Relaxed structures from a DFT study of these cases:
- ethanol adsorbed on wurtzite CoO(0001) with 5.7 bridging OH per nm² (a model of cobalt's native oxide)
- the reaction OH* + EtOH → OEt* + H2O (EtOH = ethanol) on wurtzite CoO(0001) with 5.7 bridging OH per nm² (a model of cobalt's native oxide)
- the reaction EtOH → OEt* + H* (by O-H scission; EtOH = ethanol) on wurtzite CoO(0001) with 5.7 bridging OH per nm² (a model of cobalt's native oxide)

They can include metastable forms and reference structures, such as a clean host or a free molecule. Learned potentials proposed many of the starting structures, and made any amorphous part.

A slab (C2Co48H22O57), relaxed in r2SCAN+rVV10 with the first 40 atoms held:
129
Lattice="12.7368 0 0 -6.3684 11.0304 0 0 0 27.5" pbc="T T F"
H 1.754 0.906 6.001
H 8.122 0.905 6.001
H 0.161 3.662 6
H 6.529 3.664 6.001
H -1.429 6.42 6.001
H 4.937 6.42 6.001
H -3.023 9.176 6.001
H 3.343 9.178 6.001
O 1.616 0.842 6.953
O 7.983 0.842 6.953
O 4.662 0.851 7.036
O 11.029 0.853 7.035
O 0.023 3.598 6.952
O 3.07 3.609 7.035
O 6.391 3.6 6.953
O 9.437 3.61 7.036
O -1.568 6.356 6.953
O 1.477 6.366 7.036
O 4.799 6.357 6.953
O 7.845 6.368 7.035
O -3.161 9.113 6.953
O -0.115 9.124 7.035
O 3.206 9.114 6.953
O 6.253 9.126 7.036
Co -0.131 1.685 7.573
Co 6.238 1.686 7.574
Co -1.722 4.443 7.574
Co 4.645 4.444 7.574
Co -3.314 7.199 7.574
Co 3.053 7.201 7.574
Co -4.906 9.958 7.574
Co 1.46 9.959 7.574
Co 3.228 1.888 7.74
Co 9.595 1.89 7.74
Co 1.635 4.645 7.739
Co 8.002 4.647 7.74
Co 0.044 7.403 7.741
Co 6.411 7.405 7.74
Co -1.55 10.16 7.74
Co 4.818 10.162 7.739
O 6.346 1.778 9.513
O -0.089 1.901 9.515
O 4.741 4.535 9.514
O -1.685 4.663 9.523
O 3.17 7.284 9.515
O -3.225 7.379 9.532
O 1.59 10.045 9.505
O -4.851 10.164 9.512
O 3.233 1.8 9.702
O 9.54 1.895 9.691
O 1.642 4.548 9.703
O 7.913 4.685 9.691
O 0.057 7.304 9.711
O 6.375 7.43 9.704
O -1.547 10.072 9.695
O 4.773 10.184 9.703
Co 7.945 0.859 10.123
Co 1.513 0.981 10.13
Co 6.34 3.622 10.141
Co -0.083 3.747 10.136
Co 4.781 6.382 10.126
Co 3.186 9.131 10.136
Co -3.255 9.237 10.135
Co -1.64 6.488 10.239
Co 9.5 3.752 10.329
Co 4.821 0.878 10.384
Co 11.127 0.999 10.393
Co 3.227 3.633 10.4
Co 1.647 6.384 10.395
Co 7.961 6.524 10.409
Co 0.052 9.158 10.358
Co 6.36 9.276 10.394
O 8.018 0.658 12.025
O 1.414 1.079 12.044
O 6.41 3.413 12.041
O 4.898 6.178 12.029
O 3.268 8.927 12.04
O -3.361 9.316 12.047
O -0.164 3.87 12.063
O -1.619 6.556 12.184
O 9.385 3.756 12.304
O 0.112 9.131 12.333
O 4.875 0.795 12.376
O 11.076 1.066 12.39
O 3.289 3.544 12.399
O 1.748 6.28 12.39
O 7.955 6.575 12.408
O 6.309 9.333 12.391
Co 6.55 1.666 12.846
Co -0.053 2.071 12.833
Co -1.731 4.716 12.762
Co 3.423 7.178 12.841
Co 1.792 9.951 12.841
Co -4.814 10.331 12.839
Co 3.151 1.641 12.867
Co 9.34 1.873 12.859
Co 1.566 4.401 12.903
Co 4.956 4.435 12.86
Co 7.741 4.656 12.866
Co 0.105 7.258 12.911
Co 6.228 7.413 12.866
Co -3.155 7.57 12.9
Co -1.627 9.93 12.859
Co 4.595 10.173 12.864
O 2.532 0.334 14.23
O 0.945 3.066 14.229
O 3.167 10.255 14.25
O 7.92 1.96 14.265
O 6.336 4.742 14.267
O 4.796 7.485 14.256
O -2.211 8.67 14.253
O -1.919 5.095 14.706
H 1.528 2.559 14.805
H 7.766 2.729 14.826
H 6.2 5.508 14.836
O -0.163 6.857 14.795
H -1.532 8.211 14.776
H 4.66 8.245 14.833
H -3.252 10.865 14.811
H 3.022 11.008 14.834
H -1.166 5.787 14.903
H 10.144 3.268 15.303
H 0.617 6.803 15.353
C -1.975 4.075 15.713
H -0.968 3.676 15.869
H 9.153 4.998 16.807
C -2.577 4.618 16.988
H -1.969 5.434 17.383
H 10.105 3.835 17.747

A slab (C2Co48H22O57), relaxed in r2SCAN+rVV10 with the first 40 atoms held:
129
Lattice="12.7368 0 0 -6.3684 11.0304 0 0 0 27.5" pbc="T T F"
H 1.754 0.906 6.001
H 8.122 0.905 6.001
H 0.161 3.662 6
H 6.529 3.664 6.001
H -1.429 6.42 6.001
H 4.937 6.42 6.001
H -3.023 9.176 6.001
H 3.343 9.178 6.001
O 1.616 0.842 6.953
O 7.983 0.842 6.953
O 4.662 0.851 7.036
O 11.029 0.853 7.035
O 0.023 3.598 6.952
O 3.07 3.609 7.035
O 6.391 3.6 6.953
O 9.437 3.61 7.036
O -1.568 6.356 6.953
O 1.477 6.366 7.036
O 4.799 6.357 6.953
O 7.845 6.368 7.035
O -3.161 9.113 6.953
O -0.115 9.124 7.035
O 3.206 9.114 6.953
O 6.253 9.126 7.036
Co -0.131 1.685 7.573
Co 6.238 1.686 7.574
Co -1.722 4.443 7.574
Co 4.645 4.444 7.574
Co -3.314 7.199 7.574
Co 3.053 7.201 7.574
Co -4.906 9.958 7.574
Co 1.46 9.959 7.574
Co 3.228 1.888 7.74
Co 9.595 1.89 7.74
Co 1.635 4.645 7.739
Co 8.002 4.647 7.74
Co 0.044 7.403 7.741
Co 6.411 7.405 7.74
Co -1.55 10.16 7.74
Co 4.818 10.162 7.739
O 6.362 1.775 9.516
O -0.089 1.897 9.514
O 4.751 4.543 9.511
O -1.681 4.65 9.516
O 3.163 7.307 9.517
O -3.267 7.424 9.514
O 1.568 10.05 9.514
O -4.845 10.175 9.513
O 3.243 1.795 9.7
O 9.527 1.915 9.706
O 1.651 4.545 9.701
O 7.963 4.686 9.7
O 0.056 7.292 9.698
O 6.353 7.433 9.699
O -1.522 10.063 9.696
O 4.761 10.192 9.704
Co 1.517 0.993 10.137
Co 6.364 3.635 10.095
Co -0.078 3.745 10.137
Co 4.761 6.389 10.135
Co -1.672 6.499 10.137
Co 7.953 0.847 10.169
Co 3.165 9.153 10.156
Co -3.244 9.268 10.152
Co 4.83 0.868 10.38
Co 11.118 1.012 10.391
Co 3.238 3.63 10.392
Co 9.534 3.761 10.402
Co 1.649 6.385 10.385
Co 7.944 6.534 10.387
Co 0.055 9.134 10.392
Co 6.359 9.284 10.371
O 6.469 3.477 12
O 4.856 6.189 12.039
O 8.048 0.639 12.081
O 1.424 1.097 12.053
O -0.162 3.858 12.053
O -1.775 6.588 12.054
O 3.231 8.975 12.061
O -3.287 9.402 12.066
O 4.89 0.791 12.367
O 11.071 1.09 12.393
O 3.321 3.539 12.39
O 9.48 3.816 12.408
O 1.729 6.283 12.384
O 7.903 6.618 12.388
O 0.139 8.994 12.361
O 6.337 9.349 12.366
Co 6.555 1.711 12.726
Co -0.048 2.081 12.844
Co 4.988 4.443 12.844
Co -0.013 7.12 12.849
Co 3.383 7.214 12.838
Co -3.219 7.619 12.838
Co 4.625 10.191 12.831
Co -4.792 10.349 12.836
Co 3.176 1.639 12.868
Co 9.338 1.897 12.871
Co 1.591 4.39 12.866
Co 7.786 4.707 12.852
Co -1.644 4.819 12.854
Co 6.182 7.442 12.865
Co -1.528 9.914 12.94
Co 1.781 9.908 13.022
O 2.535 0.36 14.245
O 0.945 3.107 14.238
O -0.655 5.858 14.246
O 4.756 7.526 14.248
O 7.86 1.991 14.295
O 6.374 4.727 14.261
O -2.237 8.6 14.267
O 3.349 10.227 14.331
O 0.434 10.648 14.611
H 7.169 0.536 14.754
H 1.526 2.607 14.821
H 7.673 2.799 14.791
H -0.066 5.356 14.82
H 6.238 5.479 14.848
H -1.686 8.048 14.833
H 4.603 8.318 14.778
H -3.248 10.901 14.832
H 3.332 10.997 14.91
H 0.302 8.867 15.576
C 0.464 9.914 15.848
H 1.466 9.988 16.282
H -1.591 10.271 16.367
C -0.599 10.406 16.802
H 5.914 0.433 17.031
H -0.557 9.847 17.739

A slab (C2Co48H22O57), relaxed in r2SCAN+rVV10 with the first 40 atoms held:
129
Lattice="12.7368 0 0 -6.3684 11.0304 0 0 0 27.5" pbc="T T F"
H 1.754 0.906 6.001
H 8.122 0.905 6.001
H 0.161 3.662 6
H 6.529 3.664 6.001
H -1.429 6.42 6.001
H 4.937 6.42 6.001
H -3.023 9.176 6.001
H 3.343 9.178 6.001
O 1.616 0.842 6.953
O 7.983 0.842 6.953
O 4.662 0.851 7.036
O 11.029 0.853 7.035
O 0.023 3.598 6.952
O 3.07 3.609 7.035
O 6.391 3.6 6.953
O 9.437 3.61 7.036
O -1.568 6.356 6.953
O 1.477 6.366 7.036
O 4.799 6.357 6.953
O 7.845 6.368 7.035
O -3.161 9.113 6.953
O -0.115 9.124 7.035
O 3.206 9.114 6.953
O 6.253 9.126 7.036
Co -0.131 1.685 7.573
Co 6.238 1.686 7.574
Co -1.722 4.443 7.574
Co 4.645 4.444 7.574
Co -3.314 7.199 7.574
Co 3.053 7.201 7.574
Co -4.906 9.958 7.574
Co 1.46 9.959 7.574
Co 3.228 1.888 7.74
Co 9.595 1.89 7.74
Co 1.635 4.645 7.739
Co 8.002 4.647 7.74
Co 0.044 7.403 7.741
Co 6.411 7.405 7.74
Co -1.55 10.16 7.74
Co 4.818 10.162 7.739
O 6.349 1.774 9.514
O -0.036 1.863 9.534
O 4.773 4.54 9.504
O -1.671 4.649 9.512
O 3.16 7.297 9.513
O -3.269 7.412 9.514
O 1.558 10.055 9.514
O -4.871 10.179 9.524
O 3.227 1.79 9.714
O 9.56 1.915 9.704
O 1.634 4.56 9.692
O 7.955 4.667 9.701
O 0.056 7.315 9.703
O 6.357 7.421 9.692
O -1.536 10.067 9.701
O 4.73 10.198 9.691
Co 7.961 0.872 10.127
Co 6.364 3.619 10.137
Co -0.072 3.723 10.13
Co 4.762 6.384 10.125
Co -1.664 6.497 10.126
Co 3.155 9.14 10.144
Co -3.265 9.264 10.12
Co 1.539 0.965 10.263
Co 6.317 9.275 10.343
Co 4.823 0.876 10.391
Co 11.146 1.007 10.404
Co 3.235 3.648 10.353
Co 9.541 3.76 10.394
Co 1.642 6.393 10.391
Co 7.939 6.514 10.384
Co 0.046 9.149 10.397
O 8.067 0.672 12.029
O 6.444 3.415 12.039
O -0.178 3.812 12.042
O 4.841 6.187 12.024
O -1.752 6.598 12.043
O 3.222 8.934 12.045
O -3.329 9.372 12.041
O 1.545 1.008 12.218
O 3.292 3.628 12.325
O 6.21 9.298 12.323
O 4.921 0.767 12.383
O 11.128 1.068 12.403
O 9.491 3.824 12.391
O 1.702 6.311 12.384
O 7.89 6.579 12.38
O 0.105 9.053 12.402
Co 6.591 1.669 12.85
Co 4.974 4.448 12.835
Co -1.63 4.818 12.84
Co -3.233 7.574 12.796
Co -4.894 10.207 12.811
Co 3.282 1.756 12.907
Co 9.401 1.905 12.871
Co 0.018 2.06 12.886
Co 1.554 4.415 12.87
Co 7.775 4.658 12.867
Co -0.017 7.152 12.874
Co 3.375 7.192 12.858
Co 6.166 7.404 12.866
Co -1.609 9.915 12.874
Co 1.767 9.962 12.86
Co 4.55 10.184 12.868
O 0.959 3.144 14.244
O 6.352 4.745 14.244
O -0.658 5.858 14.234
O 7.97 1.979 14.255
O 4.756 7.475 14.264
O -2.289 8.603 14.25
O 3.142 10.271 14.261
H 1.648 2.654 14.733
O 3.058 1.43 14.791
H 7.832 2.729 14.844
H -0.083 5.369 14.833
H 6.211 5.495 14.833
H -1.718 8.103 14.845
O -4.441 10.188 14.785
H 3.008 11.029 14.842
H 2.367 0.075 14.918
H 4.64 8.225 14.858
H -3.695 9.552 14.863
H 5.089 1.61 15.192
H 4.003 3.856 15.477
C 4.11 1.713 15.695
C 3.979 3.108 16.276
H 4.097 0.968 16.504
H 3.036 3.211 16.817
H 4.802 3.326 16.961

A slab (C2Co48H22O57), relaxed in r2SCAN+rVV10 with the first 40 atoms held:
129
Lattice="12.7368 0 0 -6.3684 11.0304 0 0 0 27.5" pbc="T T F"
H 1.754 0.906 6.001
H 8.122 0.905 6.001
H 0.161 3.662 6
H 6.529 3.664 6.001
H -1.429 6.42 6.001
H 4.937 6.42 6.001
H -3.023 9.176 6.001
H 3.343 9.178 6.001
O 1.616 0.842 6.953
O 7.983 0.842 6.953
O 4.662 0.851 7.036
O 11.029 0.853 7.035
O 0.023 3.598 6.952
O 3.07 3.609 7.035
O 6.391 3.6 6.953
O 9.437 3.61 7.036
O -1.568 6.356 6.953
O 1.477 6.366 7.036
O 4.799 6.357 6.953
O 7.845 6.368 7.035
O -3.161 9.113 6.953
O -0.115 9.124 7.035
O 3.206 9.114 6.953
O 6.253 9.126 7.036
Co -0.131 1.685 7.573
Co 6.238 1.686 7.574
Co -1.722 4.443 7.574
Co 4.645 4.444 7.574
Co -3.314 7.199 7.574
Co 3.053 7.201 7.574
Co -4.906 9.958 7.574
Co 1.46 9.959 7.574
Co 3.228 1.888 7.74
Co 9.595 1.89 7.74
Co 1.635 4.645 7.739
Co 8.002 4.647 7.74
Co 0.044 7.403 7.741
Co 6.411 7.405 7.74
Co -1.55 10.16 7.74
Co 4.818 10.162 7.739
O 6.352 1.775 9.514
O -0.034 1.863 9.534
O 4.771 4.541 9.504
O -1.671 4.648 9.511
O 3.16 7.298 9.513
O -3.271 7.412 9.513
O 1.559 10.054 9.514
O -4.871 10.181 9.524
O 3.226 1.789 9.713
O 9.562 1.916 9.704
O 1.634 4.56 9.692
O 7.954 4.668 9.702
O 0.054 7.314 9.702
O 6.356 7.424 9.693
O -1.536 10.064 9.7
O 4.733 10.199 9.692
Co 7.964 0.872 10.125
Co 6.363 3.62 10.136
Co -0.072 3.723 10.13
Co 4.761 6.385 10.125
Co -1.666 6.496 10.125
Co 3.156 9.141 10.144
Co -3.266 9.263 10.119
Co 1.539 0.965 10.266
Co 6.319 9.277 10.348
Co 4.824 0.873 10.384
Co 11.148 1.009 10.405
Co 3.233 3.647 10.354
Co 9.54 3.761 10.395
Co 1.641 6.393 10.389
Co 7.938 6.515 10.384
Co 0.047 9.148 10.398
O 8.074 0.669 12.026
O 6.437 3.416 12.039
O -0.182 3.81 12.042
O 4.84 6.188 12.024
O -1.755 6.597 12.042
O 3.227 8.936 12.045
O -3.333 9.366 12.04
O 1.551 1.013 12.221
O 3.291 3.621 12.326
O 6.219 9.304 12.331
O 4.928 0.758 12.375
O 11.131 1.07 12.404
O 9.487 3.825 12.392
O 1.703 6.31 12.381
O 7.885 6.575 12.381
O 0.109 9.049 12.402
Co 6.597 1.669 12.837
Co 4.966 4.45 12.838
Co -1.633 4.817 12.84
Co -3.239 7.567 12.799
Co -4.885 10.216 12.821
Co 3.298 1.744 12.907
Co 9.403 1.905 12.87
Co 0.022 2.062 12.889
Co 1.554 4.414 12.863
Co 7.767 4.656 12.868
Co -0.019 7.147 12.872
Co 3.373 7.194 12.857
Co 6.163 7.408 12.864
Co -1.611 9.903 12.866
Co 1.769 9.96 12.862
Co 4.554 10.187 12.87
O 0.963 3.151 14.244
O -0.66 5.855 14.233
O 7.967 1.979 14.252
O 6.34 4.744 14.25
O 4.753 7.478 14.263
O -2.298 8.593 14.25
O 3.143 10.274 14.262
H 1.664 2.666 14.724
H 9.374 0 14.845
O 3.082 1.502 14.806
H 7.829 2.734 14.835
H -0.081 5.359 14.824
H 6.198 5.501 14.829
H -1.724 8.092 14.841
O -4.403 10.232 14.789
H 2.401 0.117 14.938
H 4.633 8.23 14.854
H -3.661 9.591 14.866
H 5.482 0.228 15.09
H 4.772 2.625 15.233
C 4.149 1.829 15.677
C 5.02 0.628 16
H -1.938 10.863 16.462
H 3.737 2.24 16.609
H 5.827 0.904 16.683

A slab (C2Co48H22O57), relaxed in r2SCAN+rVV10 with the first 40 atoms held:
129
Lattice="12.7368 0 0 -6.3684 11.0304 0 0 0 27.5" pbc="T T F"
H 1.754 0.906 6.001
H 8.122 0.905 6.001
H 0.161 3.662 6
H 6.529 3.664 6.001
H -1.429 6.42 6.001
H 4.937 6.42 6.001
H -3.023 9.176 6.001
H 3.343 9.178 6.001
O 1.616 0.842 6.953
O 7.983 0.842 6.953
O 4.662 0.851 7.036
O 11.029 0.853 7.035
O 0.023 3.598 6.952
O 3.07 3.609 7.035
O 6.391 3.6 6.953
O 9.437 3.61 7.036
O -1.568 6.356 6.953
O 1.477 6.366 7.036
O 4.799 6.357 6.953
O 7.845 6.368 7.035
O -3.161 9.113 6.953
O -0.115 9.124 7.035
O 3.206 9.114 6.953
O 6.253 9.126 7.036
Co -0.131 1.685 7.573
Co 6.238 1.686 7.574
Co -1.722 4.443 7.574
Co 4.645 4.444 7.574
Co -3.314 7.199 7.574
Co 3.053 7.201 7.574
Co -4.906 9.958 7.574
Co 1.46 9.959 7.574
Co 3.228 1.888 7.74
Co 9.595 1.89 7.74
Co 1.635 4.645 7.739
Co 8.002 4.647 7.74
Co 0.044 7.403 7.741
Co 6.411 7.405 7.74
Co -1.55 10.16 7.74
Co 4.818 10.162 7.739
O 6.347 1.764 9.516
O -0.064 1.891 9.516
O 4.757 4.531 9.514
O -1.678 4.656 9.513
O 3.16 7.293 9.512
O -3.272 7.412 9.514
O 1.573 10.044 9.513
O -4.856 10.186 9.515
O 3.257 1.794 9.701
O 9.549 1.921 9.702
O 1.647 4.553 9.699
O 7.945 4.676 9.704
O 0.059 7.308 9.704
O 6.369 7.442 9.7
O -1.531 10.066 9.704
O 4.764 10.191 9.7
Co 7.96 0.863 10.121
Co 6.36 3.611 10.122
Co -0.075 3.743 10.131
Co 4.773 6.388 10.099
Co -1.668 6.504 10.132
Co 3.177 9.138 10.135
Co -3.259 9.263 10.133
Co 1.54 0.996 10.172
Co 4.826 0.869 10.416
Co 11.138 1.009 10.386
Co 3.228 3.625 10.394
Co 9.534 3.768 10.393
Co 1.644 6.387 10.394
Co 7.944 6.522 10.401
Co 0.052 9.145 10.396
Co 6.356 9.291 10.387
O 8.072 0.651 12.022
O 6.445 3.397 12.031
O -0.171 3.844 12.045
O 4.887 6.22 12.003
O -1.755 6.606 12.048
O 3.28 8.929 12.037
O -3.347 9.352 12.048
O 1.507 1.134 12.087
O 4.908 0.767 12.406
O 11.105 1.066 12.385
O 3.282 3.572 12.379
O 9.485 3.827 12.394
O 1.72 6.303 12.393
O 7.896 6.565 12.406
O 0.128 9.052 12.394
O 6.322 9.364 12.388
Co 4.965 4.457 12.74
Co 6.587 1.633 12.837
Co -0.019 2.066 12.833
Co -1.638 4.83 12.841
Co 3.401 7.183 12.845
Co -3.229 7.579 12.848
Co 1.804 9.938 12.847
Co -4.799 10.369 12.837
Co 9.388 1.903 12.852
Co 1.567 4.405 12.874
Co 7.757 4.641 12.86
Co -0.013 7.155 12.871
Co 6.201 7.452 12.857
Co -1.609 9.907 12.882
Co 4.6 10.183 12.868
Co 3.229 1.684 13.058
O -0.654 5.863 14.236
O -2.243 8.607 14.242
O 2.525 0.286 14.287
O 7.976 1.948 14.25
O 0.894 3.133 14.251
O 6.308 4.674 14.272
O 4.785 7.465 14.261
O 3.179 10.245 14.258
H 5.361 3.157 14.733
H -0.075 5.359 14.819
H 6.154 5.461 14.81
H -1.66 8.109 14.825
H 4.645 8.215 14.85
H 3.03 11.012 14.822
O 4.608 2.563 14.939
H 1.431 2.671 14.902
H 7.87 2.694 14.851
H -3.27 10.8 14.864
H 3.132 3.937 15.454
C 3.864 3.281 15.944
H 2.53 1.626 16.328
H 4.556 3.923 16.498
C 3.186 2.305 16.876
H 3.929 1.7 17.398
H 2.594 2.845 17.617

A slab (C2Co48H22O57), relaxed in r2SCAN+rVV10 with the first 40 atoms held:
129
Lattice="12.7368 0 0 -6.3684 11.0304 0 0 0 27.5" pbc="T T F"
H 1.754 0.906 6.001
H 8.122 0.905 6.001
H 0.161 3.662 6
H 6.529 3.664 6.001
H -1.429 6.42 6.001
H 4.937 6.42 6.001
H -3.023 9.176 6.001
H 3.343 9.178 6.001
O 1.616 0.842 6.953
O 7.983 0.842 6.953
O 4.662 0.851 7.036
O 11.029 0.853 7.035
O 0.023 3.598 6.952
O 3.07 3.609 7.035
O 6.391 3.6 6.953
O 9.437 3.61 7.036
O -1.568 6.356 6.953
O 1.477 6.366 7.036
O 4.799 6.357 6.953
O 7.845 6.368 7.035
O -3.161 9.113 6.953
O -0.115 9.124 7.035
O 3.206 9.114 6.953
O 6.253 9.126 7.036
Co -0.131 1.685 7.573
Co 6.238 1.686 7.574
Co -1.722 4.443 7.574
Co 4.645 4.444 7.574
Co -3.314 7.199 7.574
Co 3.053 7.201 7.574
Co -4.906 9.958 7.574
Co 1.46 9.959 7.574
Co 3.228 1.888 7.74
Co 9.595 1.89 7.74
Co 1.635 4.645 7.739
Co 8.002 4.647 7.74
Co 0.044 7.403 7.741
Co 6.411 7.405 7.74
Co -1.55 10.16 7.74
Co 4.818 10.162 7.739
O 6.355 1.781 9.511
O -0.085 1.895 9.517
O 4.758 4.538 9.515
O -1.682 4.661 9.512
O 3.164 7.304 9.517
O -3.272 7.422 9.514
O 1.583 10.046 9.514
O -4.866 10.171 9.512
O 3.246 1.793 9.702
O 9.544 1.922 9.7
O 1.655 4.55 9.701
O 7.949 4.679 9.703
O 0.057 7.3 9.702
O 6.354 7.433 9.7
O -1.533 10.062 9.701
O 4.77 10.196 9.7
Co 7.958 0.866 10.126
Co 1.52 0.982 10.139
Co 6.361 3.626 10.132
Co -0.078 3.747 10.118
Co 4.765 6.386 10.133
Co -1.674 6.507 10.138
Co -3.266 9.269 10.142
Co 3.19 9.149 10.158
Co 4.836 0.872 10.381
Co 11.12 1.003 10.407
Co 3.24 3.63 10.389
Co 9.533 3.767 10.393
Co 1.649 6.389 10.387
Co 7.941 6.528 10.39
Co 0.058 9.142 10.377
Co 6.346 9.282 10.403
O 8.05 0.663 12.027
O 6.454 3.421 12.035
O -0.159 3.897 12.036
O 4.855 6.179 12.038
O 1.446 1.093 12.056
O -1.767 6.622 12.054
O 3.315 8.971 12.06
O -3.355 9.396 12.057
O 4.923 0.777 12.375
O 11.084 1.085 12.395
O 3.306 3.541 12.39
O 9.49 3.832 12.394
O 1.722 6.305 12.388
O 7.904 6.585 12.394
O 0.126 9.044 12.371
O 6.326 9.313 12.387
Co 3.195 1.635 12.848
Co 6.585 1.673 12.843
Co -0.036 2.104 12.763
Co 4.978 4.431 12.843
Co -1.645 4.845 12.843
Co 3.39 7.208 12.838
Co -3.238 7.614 12.84
Co 1.793 9.942 12.833
Co 9.373 1.908 12.861
Co 1.584 4.407 12.868
Co 7.774 4.671 12.865
Co -0.012 7.153 12.861
Co 6.185 7.42 12.864
Co -1.594 9.912 12.853
Co -4.833 10.348 12.902
Co 4.63 10.181 13.027
O 0.933 3.093 14.233
O -0.652 5.874 14.239
O -2.241 8.639 14.238
O 2.613 0.365 14.257
O 7.954 1.972 14.264
O 6.35 4.728 14.259
O 4.756 7.478 14.272
O 3.071 10.247 14.304
O 6.023 10.981 14.648
H 1.572 2.591 14.753
H 7.808 2.744 14.822
H -0.066 5.384 14.825
H 6.204 5.491 14.83
H -1.654 8.133 14.812
H -3.11 10.9 14.774
H 2.883 11.025 14.844
H -0.411 0.892 14.871
H 4.59 8.212 14.874
H 6.586 9.225 15.47
C 6.425 10.246 15.825
H -5.349 10.638 16.162
H 4.418 9.917 16.544
C 5.372 10.302 16.907
H 11.587 0.299 17.248
H 5.688 9.709 17.768

A slab (C2Co48H20O56), relaxed in r2SCAN+rVV10 with the first 40 atoms held:
126
Lattice="12.7368 0 0 -6.3684 11.0304 0 0 0 27.5" pbc="T T F"
H 1.754 0.906 6.001
H 8.122 0.905 6.001
H 0.161 3.662 6
H 6.529 3.664 6.001
H -1.429 6.42 6.001
H 4.937 6.42 6.001
H -3.023 9.176 6.001
H 3.343 9.178 6.001
O 1.616 0.842 6.953
O 7.983 0.842 6.953
O 4.662 0.851 7.036
O 11.029 0.853 7.035
O 0.023 3.598 6.952
O 3.07 3.609 7.035
O 6.391 3.6 6.953
O 9.437 3.61 7.036
O -1.568 6.356 6.953
O 1.477 6.366 7.036
O 4.799 6.357 6.953
O 7.845 6.368 7.035
O -3.161 9.113 6.953
O -0.115 9.124 7.035
O 3.206 9.114 6.953
O 6.253 9.126 7.036
Co -0.131 1.685 7.573
Co 6.238 1.686 7.574
Co -1.722 4.443 7.574
Co 4.645 4.444 7.574
Co -3.314 7.199 7.574
Co 3.053 7.201 7.574
Co -4.906 9.958 7.574
Co 1.46 9.959 7.574
Co 3.228 1.888 7.74
Co 9.595 1.89 7.74
Co 1.635 4.645 7.739
Co 8.002 4.647 7.74
Co 0.044 7.403 7.741
Co 6.411 7.405 7.74
Co -1.55 10.16 7.74
Co 4.818 10.162 7.739
O 6.353 1.774 9.513
O -0.044 1.867 9.531
O 4.774 4.543 9.503
O -1.673 4.65 9.509
O 3.157 7.296 9.513
O -3.275 7.41 9.515
O 1.559 10.052 9.514
O -4.857 10.18 9.521
O 3.241 1.796 9.709
O 9.562 1.914 9.703
O 1.634 4.561 9.691
O 7.952 4.672 9.702
O 0.052 7.316 9.702
O 6.357 7.426 9.698
O -1.538 10.063 9.701
O 4.743 10.194 9.698
Co 7.962 0.87 10.126
Co 6.364 3.619 10.137
Co -0.073 3.729 10.13
Co 4.759 6.384 10.126
Co -1.666 6.497 10.129
Co 3.156 9.138 10.143
Co -3.251 9.25 10.135
Co 1.546 0.989 10.221
Co 6.33 9.275 10.341
Co 4.83 0.871 10.395
Co 11.144 1.008 10.407
Co 3.236 3.651 10.361
Co 9.539 3.762 10.394
Co 1.636 6.393 10.394
Co 7.938 6.514 10.397
Co 0.045 9.148 10.406
O 8.08 0.665 12.025
O 6.441 3.415 12.039
O -0.185 3.805 12.038
O 4.832 6.18 12.025
O -1.769 6.588 12.041
O 3.227 8.935 12.044
O -3.341 9.38 12.066
O 1.553 1.055 12.196
O 3.288 3.612 12.323
O 4.938 0.751 12.375
O 11.132 1.059 12.407
O 9.486 3.817 12.388
O 1.689 6.306 12.384
O 7.892 6.579 12.393
O 0.101 9.052 12.403
O 6.215 9.272 12.36
Co -4.939 10.257 12.524
Co 6.6 1.667 12.84
Co 4.96 4.437 12.841
Co -1.636 4.81 12.84
Co -3.23 7.573 12.842
Co 9.404 1.902 12.872
Co 0.013 2.068 12.902
Co 1.553 4.404 12.871
Co 7.771 4.654 12.87
Co -0.038 7.152 12.887
Co 3.359 7.186 12.852
Co 6.159 7.366 12.892
Co -1.615 9.919 12.938
Co 1.759 9.954 12.859
Co 4.537 10.183 12.879
Co 3.314 1.735 12.952
O 0.968 3.132 14.245
O 6.339 4.745 14.243
O -0.653 5.83 14.229
O -2.244 8.561 14.221
O 7.972 1.969 14.252
O 4.733 7.472 14.266
O 3.13 10.259 14.268
H 1.672 2.614 14.699
O 3.03 1.476 14.777
H 7.831 2.713 14.85
H -0.074 5.33 14.815
H 6.198 5.483 14.847
H 2.988 11.015 14.85
H -1.695 8.089 14.856
H 4.603 8.226 14.852
H 5.506 0.288 15.054
H 4.667 2.601 15.398
C 4.044 1.744 15.715
C 4.938 0.539 15.958
H -2.032 10.701 16.232
H 3.576 2.038 16.667
H 5.663 0.74 16.751
